Relaxed crystal structures

Cr2TiVO8 (Imm2), relaxed in r2SCAN+U:
{"group": "Imm2", "cell": {"a": 6.417, "b": 6.333, "c": 5.831}, "sites": [["Cr", "2a", 0, 0, 0], ["V", "2a", 0, 0, 0.5052], ["Cr", "2b", 0, 0.5, 0.2318], ["Ti", "2b", 0, 0.5, 0.7331], ["O", "4d", 0, 0.295, 0.9875], ["O", "4d", 0, 0.3006, 0.4864], ["O", "4c", 0.1941, 0, 0.7257], ["O", "4c", 0.1924, 0, 0.2498]]}

Y2Cr2O7 (I41/a), relaxed in HSE06:
{"group": "I4_1/a", "origin": 2, "cell": {"a": 7.008, "c": 9.895}, "sites": [["Y", "8d", 0, 0, 0.5], ["Cr", "8c", 0, 0, 0], ["O", "4b", 0, 0.25, 0.625], ["O", "8e", 0, 0.25, 0.9225], ["O", "16f", 0.2017, 0.0483, 0.1306]]}

Lu2Cr2O7 (P41212), relaxed in r2SCAN+U:
{"group": "P4_12_12", "cell": {"a": 6.752, "c": 12.229}, "sites": [["Lu", "8b", 0.8655, 0.3619, 0.1368], ["Cr", "8b", 0.896, 0.1444, 0.6131], ["O", "4a", 0.3184, 0.3184, 0], ["O", "8b", 0.0772, 0.9564, 0.6141], ["O", "8b", 0.0735, 0.3307, 0.5725], ["O", "8b", 0.6689, 0.1361, 0.5435]]}

Lu2Cr2O7 (C2/m), relaxed in r2SCAN+U:
{"group": "C2/m", "cell": {"a": 6.489, "b": 9.243, "c": 5.078, "beta": 100.84}, "sites": [["Lu", "4g", 0, 0.3108, 0], ["Cr", "4i", 0.2483, 0, 0.3984], ["O", "2c", 0, 0, 0.5], ["O", "4i", 0.4254, 0, 0.7203], ["O", "8j", 0.2293, 0.1623, 0.2079]]}
